Relaxed structures from a DFT study of an O vacancy near the interface of SiO2 on Si(001) (model 3)

They can include metastable forms and reference structures, such as a clean host or a free molecule. Learned potentials proposed many of the starting structures, and made any amorphous part.

A periodic cell (H6O68Si133, charge -2), relaxed in r2SCAN:
207
Lattice="10.8886 0 0 0 10.8886 0 0.5359 0.1607 30.0152" pbc="T T T"
O 8.332 2.692 0.245
O 2.822 8.182 0.151
Si 4.405 4.095 0.639
Si 1.668 7.091 0.611
Si 3.941 9.305 0.63
Si 1.288 1.282 0.73
Si 9.146 9.086 0.748
Si 7.26 1.552 0.778
Si 9.441 3.764 0.842
Si 7.459 7.369 0.775
Si 2.827 5.401 1.851
Si 5.583 8.202 1.945
Si 2.836 0.022 1.969
Si 8.329 5.507 1.969
Si 0.096 8.195 1.969
Si 5.682 2.757 2.056
Si 8.308 10.831 2.098
Si 0.052 2.614 2.187
Si 4.233 1.374 3.329
Si 1.498 4.079 3.329
Si 4.228 6.754 3.265
Si 1.462 9.555 3.347
Si 6.989 4.153 3.4
Si 9.721 6.778 3.378
Si 6.847 9.556 3.412
Si 9.636 1.255 3.522
Si 2.858 8.142 4.632
Si 2.863 2.726 4.689
Si 0.167 5.421 4.735
Si 5.563 5.458 4.72
Si 8.285 8.154 4.682
Si 5.535 0.03 4.762
Si 8.296 2.727 4.754
Si 0.151 10.834 4.814
Si 1.511 1.363 6.09
Si 6.919 1.382 6.107
Si 4.215 4.082 6.073
Si 9.685 4.063 6.097
Si 1.524 6.803 6.06
Si 6.937 6.812 6.078
Si 4.179 9.506 6.061
Si 9.633 9.479 6.103
Si 2.865 5.445 7.437
Si 8.302 5.428 7.424
Si 0.132 8.13 7.423
Si 5.565 8.173 7.429
Si 2.843 10.87 7.439
Si 8.289 10.884 7.439
Si 0.144 2.703 7.458
Si 5.566 2.736 7.451
Si 9.655 1.343 8.817
Si 4.203 1.361 8.784
Si 1.511 4.069 8.801
Si 6.947 4.08 8.809
Si 4.221 6.807 8.809
Si 9.671 6.773 8.789
Si 1.47 9.506 8.792
Si 6.914 9.539 8.803
Si 11.03 5.413 10.15
Si 8.292 8.144 10.113
Si 2.872 2.714 10.168
Si 8.292 2.707 10.181
Si 5.589 5.442 10.163
Si 2.844 8.171 10.162
Si 5.549 10.918 10.154
Si 11.017 10.86 10.169
Si 1.512 1.338 11.512
Si 4.244 4.078 11.537
Si 9.679 4.064 11.525
Si 1.511 6.76 11.511
Si 6.952 6.805 11.512
Si 9.623 9.489 11.494
Si 4.19 9.57 11.518
Si 6.888 1.374 11.55
Si 10.962 8.073 12.818
Si 5.593 8.221 12.809
Si 8.206 10.812 12.829
Si 11.058 2.696 12.854
Si 2.9 5.431 12.898
Si 8.329 5.448 12.874
Si 2.848 10.91 12.946
Si 5.573 2.764 12.98
Si 9.594 1.306 14.069
Si 1.421 9.425 14.135
Si 1.536 4.051 14.241
Si 4.289 6.884 14.189
Si 6.988 4.163 14.325
Si 9.673 6.758 14.3
Si 6.93 9.451 14.293
Si 4.212 1.399 14.375
Si 10.883 10.761 15.399
Si 8.391 2.686 15.536
Si 2.832 8.172 15.51
Si 11.089 5.44 15.636
Si 5.788 5.769 15.634
Si 5.608 10.88 15.645
Si 3.051 2.979 15.732
Si 8.408 8.125 15.733
O 1.083 0.892 16.088
Si 10.133 3.645 16.796
Si 4.238 4.632 16.844
Si 7.257 1.159 16.921
Si 1.832 6.561 16.896
Si 4.021 9.632 16.875
Si 9.415 9.799 16.948
O 2.364 2.611 17.235
Si 0.851 2.001 17.253
Si 6.931 7.117 17.259
O 3.069 5.628 17.437
O 8.357 10.956 17.457
H 3.11 10.569 17.589
Si 10.284 7.37 17.87
O 5.002 3.99 18.127
O 6.7 1.967 18.229
H 9.697 3.985 18.162
O 1.028 7.18 18.177
O 9.984 8.986 18.263
Si 5.403 8.542 18.37
O 0.377 1.201 18.574
Si 6.282 3.383 18.887
O 7.535 4.409 18.906
O 9.531 6.375 18.973
Si 7.968 5.975 19.135
O 6.011 9.833 19.212
O 4.82 7.524 19.536
Si 10.971 1.289 20.172
O 5.803 3.136 20.397
O 9.369 1.207 20.49
O 0.636 2.747 20.602
O 7.7 6.258 20.729
Si 5.729 10.404 20.708
O 4.713 0.774 20.767
O 0.805 10.967 20.94
O 3.23 2.921 21.053
Si 4.618 7.684 21.14
Si 4.702 2.32 21.244
O 7.124 10.878 21.33
O 1.65 5.037 21.359
Si 11.149 9.415 21.359
Si 1.757 3.415 21.535
O 3.091 7.326 21.5
O 5.028 9.2 21.549
Si 8.7 0.207 21.594
O 9.489 9.704 21.608
O 5.528 6.665 22.001
Si 7.017 6.077 22.179
Si 2.344 6.146 22.304
O 6.984 4.522 22.659
O 5.202 2.492 22.781
O 8.772 0.942 23.045
O 1.423 2.94 23.045
O 0.797 9.357 22.976
O 3.461 5.289 23.126
O 1.353 6.773 23.403
O 7.723 6.924 23.372
Si 6.199 3.465 23.608
H 1.913 3.317 23.782
Si 0.667 8.126 23.98
O 10.031 7.724 24.279
Si 8.111 1.178 24.478
O 7.205 2.526 24.457
Si 3.917 5.12 24.648
O 5.322 4.33 24.668
Si 8.6 7.192 24.701
O 7.207 10.772 24.918
O 2.738 4.213 25.314
O 4.063 6.555 25.365
O 1.328 8.501 25.41
O 9.321 1.414 25.534
O 8.729 5.786 25.526
O 7.955 8.326 25.684
O 5.447 8.816 25.736
H 2.809 10.53 25.826
Si 6.901 9.532 25.919
O 0.768 2.668 26.164
Si 4.563 7.647 26.447
Si 2.148 9.389 26.469
Si 10.165 2.211 26.643
Si 2.045 3.551 26.609
O 9.373 3.588 26.998
Si 8.986 5.168 26.995
O 3.284 8.391 27.107
O 3.142 2.601 27.319
O 5.317 4.135 27.428
O 6.945 10.164 27.424
O 1.646 4.75 27.609
O 5.433 6.821 27.553
O 1.149 9.964 27.614
O 5.389 1.428 27.745
O 10.201 6.009 27.695
O 10.366 1.171 27.88
O 7.628 5.338 27.851
Si 4.584 2.803 28.012
Si 6.044 5.427 28.113
Si 6.168 0.209 28.492
Si 0.591 5.509 28.565
Si 11.033 10.757 28.596
O 9.921 9.723 29.182
O 1.39 6.711 29.292
O 5.111 10.172 29.303
H 7.703 7.292 29.358
O 7.226 0.909 29.486
O 4.414 3.099 29.598
O 10.918 4.437 29.626
H 2.344 2.362 29.729
O 5.777 5.335 29.717
O 0.922 0.34 29.93

A periodic cell (H6O68Si133, charge +2), relaxed in r2SCAN:
207
Lattice="10.8886 0 0 0 10.8886 0 0.5359 0.1607 30.0152" pbc="T T T"
O 2.812 8.197 0.145
O 8.323 2.71 0.244
Si 4.416 4.103 0.609
Si 1.657 7.102 0.573
Si 3.938 9.318 0.595
Si 1.304 1.262 0.65
Si 7.253 1.564 0.745
Si 7.465 7.378 0.736
Si 9.159 9.107 0.705
Si 9.453 3.771 0.805
Si 2.827 5.411 1.842
Si 5.59 8.209 1.927
Si 2.841 0.043 1.961
Si 8.336 5.525 1.959
Si 0.099 8.22 1.968
Si 0.062 2.589 2.147
Si 5.686 2.776 2.062
Si 8.313 10.845 2.089
Si 4.223 6.774 3.241
Si 4.235 1.393 3.319
Si 1.489 4.082 3.295
Si 1.466 9.582 3.329
Si 6.991 4.178 3.384
Si 9.721 6.802 3.366
Si 6.847 9.571 3.392
Si 9.632 1.28 3.5
Si 2.862 8.167 4.646
Si 2.861 2.751 4.697
Si 0.172 5.439 4.734
Si 5.566 5.49 4.727
Si 8.288 8.18 4.701
Si 5.542 0.053 4.768
Si 8.299 2.755 4.77
Si 0.151 10.859 4.82
Si 1.503 1.395 6.088
Si 6.918 1.41 6.11
Si 4.213 4.118 6.069
Si 9.686 4.099 6.099
Si 1.522 6.83 6.062
Si 6.931 6.845 6.085
Si 4.181 9.539 6.064
Si 9.634 9.518 6.111
Si 8.303 5.466 7.449
Si 0.143 2.74 7.486
Si 5.568 2.773 7.474
Si 2.869 5.48 7.467
Si 0.14 8.167 7.457
Si 5.562 8.209 7.459
Si 2.844 10.908 7.46
Si 8.291 10.922 7.474
Si 4.195 1.409 8.795
Si 9.65 1.394 8.844
Si 1.506 4.112 8.819
Si 6.94 4.129 8.825
Si 9.663 6.819 8.807
Si 4.217 6.851 8.837
Si 1.471 9.559 8.815
Si 6.909 9.58 8.822
Si 5.544 0.076 10.184
Si 2.873 2.764 10.205
Si 8.288 2.768 10.226
Si 5.595 5.491 10.212
Si 11.028 5.461 10.186
Si 2.839 8.219 10.208
Si 8.285 8.187 10.154
Si 11.017 10.915 10.213
Si 1.508 1.406 11.549
Si 1.494 6.814 11.544
Si 9.617 9.539 11.519
Si 4.178 9.634 11.547
Si 6.862 1.446 11.566
Si 4.234 4.135 11.57
Si 9.667 4.139 11.57
Si 6.951 6.861 11.566
Si 8.204 10.889 12.84
Si 11.062 2.775 12.913
Si 2.899 5.501 12.944
Si 10.957 8.133 12.872
Si 5.562 8.268 12.864
Si 2.846 0.085 12.992
Si 5.554 2.818 13.029
Si 8.32 5.503 12.967
Si 9.577 1.385 14.08
Si 1.425 9.488 14.165
Si 1.546 4.136 14.298
Si 4.253 6.952 14.261
Si 6.867 9.584 14.287
Si 4.182 1.471 14.426
Si 6.952 4.214 14.376
Si 9.659 6.849 14.375
Si 10.871 10.824 15.399
Si 8.376 2.739 15.568
Si 2.792 8.24 15.604
Si 11.096 5.48 15.691
Si 5.754 5.814 15.696
Si 8.249 8.256 15.671
Si 5.569 10.961 15.721
Si 3.035 3.04 15.829
O 1.047 0.978 16.082
Si 10.096 3.713 16.836
Si 4.204 4.705 16.94
Si 9.396 9.831 16.92
Si 7.258 1.216 16.954
Si 1.771 6.66 17.037
Si 4.015 9.684 16.953
Si 0.798 2.056 17.275
O 2.316 2.654 17.303
Si 6.937 7.161 17.286
O 3.002 5.682 17.5
O 8.333 10.968 17.451
H 3.11 10.613 17.689
O 6.748 2.071 18.238
O 5.026 4.092 18.195
H 9.69 4.077 18.205
O 10.016 9.061 18.212
O 1.109 7.311 18.381
Si 5.386 8.534 18.431
O 11.138 1.224 18.539
Si 6.321 3.471 18.931
O 7.571 4.516 18.95
O 9.584 6.548 19.051
Si 10.627 7.827 19.106
Si 8.016 6.079 19.184
O 6.03 9.782 19.294
O 4.751 7.493 19.537
Si 10.889 1.119 20.138
O 5.844 3.146 20.416
O 9.302 1.056 20.515
O 0.648 10.592 20.611
O 4.697 0.775 20.734
O 0.669 2.44 20.755
O 7.701 6.378 20.752
Si 5.639 10.36 20.771
O 3.253 2.901 21.003
Si 4.52 7.626 21.15
Si 10.847 9.177 21.073
Si 4.727 2.315 21.234
O 9.284 9.496 21.448
O 1.559 4.836 21.496
O 3.015 7.127 21.474
O 4.822 9.178 21.536
O 7.012 10.808 21.476
Si 1.787 3.214 21.619
Si 8.603 10.961 21.617
O 5.507 6.694 22.014
Si 7.001 6.12 22.198
Si 2.369 5.936 22.368
O 0.713 8.755 22.432
O 6.986 4.553 22.619
O 5.227 2.474 22.765
O 8.885 0.679 23.085
O 1.601 2.662 23.122
O 3.559 5.118 23.101
O 7.727 6.96 23.378
O 1.446 6.56 23.542
Si 6.263 3.438 23.56
Si 0.69 7.961 23.836
H 2.059 3.093 23.85
O 7.34 2.484 24.289
O 10.077 7.658 24.29
Si 8.169 1.107 24.462
Si 4.007 5.024 24.644
O 5.418 4.244 24.69
Si 8.612 7.184 24.711
O 7.198 10.773 24.942
O 1.409 8.795 25.01
O 2.816 4.154 25.33
O 4.151 6.497 25.277
O 9.359 1.389 25.523
O 8.713 5.769 25.513
O 7.995 8.336 25.683
O 5.459 8.799 25.727
Si 6.908 9.516 25.923
H 2.894 10.636 25.875
O 0.765 2.697 26.158
Si 2.146 9.448 26.294
Si 4.54 7.621 26.372
Si 10.169 2.218 26.632
Si 2.054 3.552 26.614
O 3.182 8.332 26.91
O 9.345 3.575 26.999
Si 8.957 5.155 26.985
O 3.104 2.589 27.382
O 5.267 4.147 27.427
O 1.056 9.906 27.424
O 6.947 10.142 27.435
O 5.359 6.83 27.549
O 1.652 4.787 27.576
O 5.397 1.437 27.72
O 10.169 6.002 27.693
O 7.59 5.349 27.829
O 10.384 1.187 27.881
Si 4.573 2.797 28.008
Si 6.005 5.444 28.085
Si 6.163 0.214 28.463
Si 0.583 5.519 28.528
Si 11.067 10.735 28.495
O 9.957 9.736 29.161
O 1.364 6.728 29.281
H 7.708 7.292 29.322
O 5.09 10.193 29.283
O 7.21 0.906 29.485
O 4.451 3.073 29.612
O 10.938 4.442 29.61
H 2.354 2.42 29.728
O 5.765 5.356 29.705
O 1.067 0.278 29.788

A periodic cell (H6O68Si133, charge +1, net moment 1 μB), relaxed in r2SCAN:
207
Lattice="10.8886 0 0 0 10.8886 0 0.5359 0.1607 30.0152" pbc="T T T"
O 2.831 8.185 0.134
O 8.342 2.691 0.235
Si 4.429 4.097 0.628
Si 1.682 7.09 0.599
Si 3.952 9.305 0.615
Si 1.3 1.296 0.724
Si 9.153 9.083 0.743
Si 7.271 1.55 0.769
Si 9.448 3.767 0.829
Si 7.465 7.364 0.761
Si 2.846 5.403 1.84
Si 5.594 8.201 1.937
Si 2.846 0.025 1.956
Si 8.336 5.508 1.963
Si 0.109 8.192 1.959
Si 5.695 2.755 2.051
Si 8.319 10.832 2.093
Si 0.063 2.626 2.18
Si 4.242 1.373 3.321
Si 1.512 4.087 3.321
Si 4.24 6.755 3.258
Si 1.473 9.556 3.336
Si 6.999 4.151 3.394
Si 9.73 6.778 3.371
Si 6.857 9.556 3.405
Si 9.65 1.258 3.512
Si 2.866 8.142 4.629
Si 2.872 2.727 4.687
Si 0.179 5.425 4.735
Si 5.573 5.456 4.717
Si 8.294 8.154 4.685
Si 5.545 0.029 4.76
Si 8.307 2.724 4.755
Si 0.162 10.834 4.808
Si 1.518 1.362 6.085
Si 6.928 1.38 6.106
Si 4.224 4.082 6.071
Si 9.696 4.063 6.094
Si 1.534 6.806 6.063
Si 6.944 6.809 6.077
Si 4.187 9.505 6.058
Si 9.644 9.483 6.103
Si 2.873 5.442 7.441
Si 8.309 5.426 7.424
Si 0.141 8.133 7.432
Si 5.57 8.17 7.43
Si 2.85 10.87 7.437
Si 8.296 10.883 7.445
Si 0.152 2.7 7.459
Si 5.573 2.733 7.452
Si 9.663 1.343 8.822
Si 4.209 1.357 8.782
Si 1.517 4.064 8.8
Si 6.953 4.079 8.808
Si 4.229 6.804 8.816
Si 9.677 6.77 8.788
Si 1.48 9.511 8.797
Si 6.919 9.534 8.802
Si 11.033 5.405 10.148
Si 8.293 8.135 10.112
Si 2.877 2.708 10.167
Si 8.297 2.711 10.183
Si 5.599 5.438 10.169
Si 2.847 8.167 10.167
Si 5.553 10.912 10.152
Si 11.022 10.859 10.176
Si 1.518 1.337 11.519
Si 6.887 1.376 11.541
Si 4.249 4.069 11.534
Si 9.682 4.067 11.534
Si 1.506 6.752 11.507
Si 6.966 6.797 11.524
Si 9.625 9.477 11.489
Si 4.193 9.569 11.518
Si 10.958 8.061 12.819
Si 5.584 8.203 12.808
Si 8.217 10.819 12.813
Si 11.055 2.692 12.861
Si 2.904 5.428 12.888
Si 8.327 5.431 12.905
Si 2.85 10.902 12.947
Si 5.573 2.753 12.977
Si 9.595 1.298 14.075
Si 1.421 9.408 14.121
Si 1.554 4.039 14.231
Si 4.283 6.87 14.192
Si 6.981 4.138 14.336
Si 9.665 6.763 14.321
Si 6.888 9.498 14.258
Si 4.211 1.39 14.37
Si 10.879 10.729 15.381
Si 8.374 2.655 15.549
Si 2.818 8.154 15.507
Si 11.1 5.391 15.623
Si 5.771 5.737 15.635
Si 3.059 2.961 15.731
Si 8.283 8.165 15.654
Si 5.586 10.883 15.674
O 1.08 0.829 16.116
Si 10.121 3.609 16.799
Si 4.233 4.603 16.85
Si 7.255 1.13 16.946
Si 1.843 6.535 16.896
Si 3.991 9.617 16.874
Si 9.389 9.764 16.908
Si 0.859 1.979 17.224
O 2.365 2.582 17.237
Si 6.894 7.106 17.25
O 3.054 5.591 17.456
O 8.354 10.908 17.483
H 3.091 10.538 17.625
Si 10.336 7.353 17.996
O 4.997 3.948 18.132
H 9.73 3.946 18.184
O 1.057 7.16 18.221
O 9.979 8.947 18.25
O 6.731 1.934 18.277
Si 5.355 8.514 18.364
O 0.416 1.174 18.59
Si 6.281 3.359 18.89
O 7.531 4.397 18.914
O 9.522 6.348 18.988
Si 7.928 5.968 19.121
O 5.963 9.808 19.217
O 4.746 7.519 19.543
Si 10.94 1.398 20.119
O 5.807 3.129 20.409
O 9.369 1.174 20.473
O 0.592 2.804 20.621
O 7.676 6.287 20.712
Si 5.659 10.382 20.695
O 4.697 0.78 20.796
O 0.859 0.193 20.992
O 3.209 2.906 21.038
Si 4.573 7.676 21.145
Si 4.698 2.336 21.258
O 7.099 10.802 21.31
O 1.646 5.035 21.384
O 3.036 7.334 21.543
Si 8.591 0.311 21.605
Si 1.765 3.42 21.554
O 4.954 9.201 21.556
O 9.522 9.806 21.758
Si 11.078 9.981 21.879
O 5.498 6.667 21.992
Si 6.993 6.085 22.167
Si 2.38 6.098 22.345
O 6.974 4.532 22.645
O 5.183 2.519 22.795
O 0.999 9.178 22.926
O 8.741 1.016 23.031
O 1.418 2.879 23.036
O 3.5 5.25 23.13
O 7.714 6.95 23.338
O 1.355 6.675 23.457
Si 6.19 3.494 23.621
H 1.887 3.222 23.807
O 10.004 7.805 24.143
Si 0.688 7.987 24.072
Si 8.091 1.211 24.514
O 7.197 2.552 24.463
O 5.347 4.365 24.689
Si 3.923 5.112 24.681
Si 8.591 7.214 24.67
O 7.215 10.777 24.882
O 2.739 4.188 25.297
O 4.025 6.573 25.35
O 1.297 8.502 25.437
O 9.349 1.42 25.498
O 8.81 5.824 25.475
O 7.984 8.358 25.643
O 5.463 8.804 25.709
H 2.777 10.52 25.771
Si 6.903 9.542 25.912
O 0.784 2.651 26.148
Si 4.569 7.65 26.44
Si 2.152 9.408 26.498
Si 10.176 2.221 26.639
Si 2.055 3.537 26.617
O 9.381 3.604 26.942
Si 9.011 5.189 26.963
O 3.293 8.41 27.091
O 3.155 2.591 27.311
O 5.32 4.134 27.407
O 6.958 10.179 27.398
O 5.428 6.814 27.53
O 1.651 4.751 27.587
O 1.143 9.992 27.604
O 5.405 1.427 27.725
O 10.225 6.021 27.665
O 7.631 5.365 27.769
O 10.346 1.176 27.866
Si 4.599 2.799 28.009
Si 6.055 5.422 28.093
Si 6.178 0.213 28.488
Si 0.603 5.512 28.556
Si 11.02 10.775 28.606
O 9.922 9.726 29.173
O 1.407 6.712 29.274
H 7.718 7.29 29.34
O 5.123 10.162 29.279
O 7.241 0.907 29.474
O 4.434 3.099 29.589
O 10.91 4.436 29.596
H 2.356 2.372 29.718
O 5.814 5.324 29.695
O 0.918 0.364 29.922

A periodic cell (H6O68Si133, charge +1, net moment 1 μB), relaxed in r2SCAN:
207
Lattice="10.8886 0 0 0 10.8886 0 0.5359 0.1607 30.0152" pbc="T T T"
O 2.812 8.188 0.135
O 8.317 2.706 0.233
Si 4.416 4.098 0.619
Si 1.658 7.095 0.581
Si 3.935 9.31 0.6
Si 1.306 1.261 0.661
Si 7.467 7.377 0.742
Si 9.163 9.103 0.715
Si 7.251 1.559 0.752
Si 9.446 3.764 0.808
Si 2.824 5.404 1.837
Si 5.587 8.205 1.924
Si 2.841 0.035 1.959
Si 8.338 5.52 1.955
Si 0.102 8.212 1.966
Si 0.051 2.583 2.145
Si 5.687 2.771 2.06
Si 8.31 10.842 2.085
Si 4.223 6.767 3.244
Si 4.233 1.389 3.32
Si 1.485 4.074 3.295
Si 1.465 9.576 3.334
Si 6.993 4.174 3.388
Si 9.721 6.796 3.367
Si 6.845 9.566 3.392
Si 9.628 1.272 3.507
Si 2.86 8.161 4.638
Si 2.859 2.746 4.691
Si 0.17 5.433 4.729
Si 5.564 5.483 4.72
Si 8.285 8.175 4.692
Si 5.541 0.048 4.763
Si 8.298 2.75 4.765
Si 0.149 10.855 4.816
Si 1.503 1.39 6.088
Si 6.917 1.406 6.109
Si 4.211 4.111 6.068
Si 9.685 4.092 6.099
Si 1.521 6.824 6.06
Si 6.93 6.838 6.081
Si 4.179 9.532 6.062
Si 9.632 9.511 6.108
Si 8.301 5.461 7.439
Si 0.135 8.162 7.446
Si 5.562 8.203 7.449
Si 0.143 2.735 7.477
Si 5.564 2.768 7.464
Si 2.867 5.475 7.457
Si 2.842 10.902 7.45
Si 8.289 10.917 7.463
Si 4.196 1.4 8.79
Si 9.65 1.386 8.839
Si 1.506 4.106 8.815
Si 6.94 4.12 8.82
Si 4.218 6.844 8.832
Si 9.664 6.811 8.802
Si 1.47 9.55 8.809
Si 6.909 9.573 8.816
Si 8.285 8.181 10.14
Si 5.543 0.07 10.17
Si 2.872 2.757 10.191
Si 8.288 2.761 10.211
Si 5.594 5.483 10.198
Si 11.026 5.455 10.173
Si 2.838 8.213 10.194
Si 11.017 10.908 10.2
Si 1.511 1.396 11.542
Si 1.496 6.805 11.536
Si 9.62 9.528 11.51
Si 4.181 9.624 11.538
Si 6.866 1.432 11.557
Si 4.237 4.124 11.56
Si 9.67 4.128 11.561
Si 6.953 6.851 11.556
Si 5.563 8.26 12.845
Si 8.207 10.88 12.825
Si 11.061 2.767 12.894
Si 2.902 5.492 12.928
Si 8.32 5.494 12.949
Si 10.959 8.124 12.857
Si 2.847 0.076 12.977
Si 5.556 2.807 13.011
Si 9.587 1.367 14.07
Si 4.26 6.94 14.248
Si 1.429 9.474 14.155
Si 1.551 4.122 14.284
Si 6.872 9.571 14.273
Si 4.187 1.459 14.414
Si 6.956 4.201 14.361
Si 9.661 6.837 14.362
Si 10.876 10.81 15.385
Si 8.378 2.727 15.545
Si 2.797 8.227 15.586
Si 11.1 5.469 15.67
Si 5.757 5.798 15.679
Si 8.25 8.243 15.655
Si 5.574 10.949 15.704
Si 3.036 3.027 15.811
O 1.053 0.952 16.088
Si 10.098 3.7 16.814
Si 7.264 1.204 16.935
Si 4.207 4.69 16.919
Si 4.02 9.67 16.939
Si 9.397 9.816 16.899
Si 1.776 6.646 17.016
Si 0.801 2.048 17.26
O 2.319 2.644 17.291
Si 6.938 7.148 17.272
O 8.34 10.958 17.44
O 3.006 5.668 17.488
H 3.118 10.599 17.679
O 6.755 2.058 18.224
O 5.027 4.079 18.182
H 9.688 4.067 18.181
O 10.014 9.048 18.2
O 1.111 7.295 18.365
Si 5.388 8.519 18.413
O 11.143 1.232 18.54
Si 6.321 3.456 18.913
O 7.571 4.502 18.951
O 9.587 6.534 19.046
Si 10.629 7.813 19.084
Si 8.015 6.069 19.169
O 6.035 9.761 19.289
O 4.748 7.481 19.526
Si 10.889 1.109 20.131
O 5.842 3.127 20.4
O 9.301 1.042 20.511
O 0.648 10.581 20.6
O 4.699 0.755 20.73
O 7.707 6.368 20.745
O 0.663 2.421 20.775
Si 5.642 10.339 20.761
O 3.252 2.88 20.997
Si 4.52 7.609 21.135
Si 10.849 9.161 21.055
Si 4.729 2.298 21.221
O 9.287 9.48 21.439
O 1.562 4.818 21.496
O 3.015 7.111 21.468
O 4.824 9.159 21.531
O 7.013 10.788 21.473
Si 1.79 3.196 21.622
Si 8.604 10.944 21.61
O 5.505 6.673 21.999
Si 7.002 6.107 22.184
Si 2.369 5.923 22.365
O 0.717 8.746 22.419
O 6.989 4.539 22.607
O 5.227 2.464 22.753
O 8.886 0.66 23.079
O 1.618 2.652 23.131
O 3.558 5.107 23.102
O 7.714 6.947 23.375
Si 6.264 3.426 23.548
O 1.441 6.55 23.533
Si 0.685 7.952 23.823
H 2.078 3.09 23.854
O 7.341 2.471 24.275
O 10.067 7.653 24.265
Si 8.173 1.096 24.455
Si 4.011 5.014 24.643
O 5.42 4.231 24.679
Si 8.607 7.176 24.703
O 7.2 10.766 24.94
O 1.399 8.782 25.004
O 2.819 4.147 25.332
O 4.158 6.49 25.27
O 9.365 1.387 25.51
O 8.719 5.764 25.507
O 7.994 8.33 25.676
O 5.46 8.792 25.726
Si 6.908 9.511 25.926
H 2.888 10.62 25.858
O 0.767 2.693 26.157
Si 2.138 9.437 26.287
Si 4.541 7.612 26.37
Si 10.17 2.211 26.629
Si 2.056 3.547 26.619
O 3.177 8.32 26.897
O 9.342 3.568 26.987
Si 8.959 5.149 26.982
O 3.106 2.583 27.381
O 5.268 4.14 27.421
O 1.051 9.9 27.414
O 6.947 10.138 27.433
O 5.357 6.82 27.544
O 1.652 4.784 27.575
O 5.396 1.429 27.716
O 10.173 5.994 27.686
O 7.588 5.345 27.817
O 10.38 1.175 27.869
Si 4.577 2.79 28.011
Si 6.005 5.435 28.087
Si 6.16 0.207 28.469
Si 0.582 5.512 28.534
Si 11.069 10.73 28.497
O 9.965 9.732 29.164
O 1.361 6.721 29.282
H 7.713 7.293 29.327
O 5.087 10.183 29.279
O 7.208 0.903 29.485
O 4.458 3.068 29.61
O 10.93 4.429 29.602
H 2.361 2.427 29.748
O 5.766 5.347 29.702
O 1.083 0.286 29.769
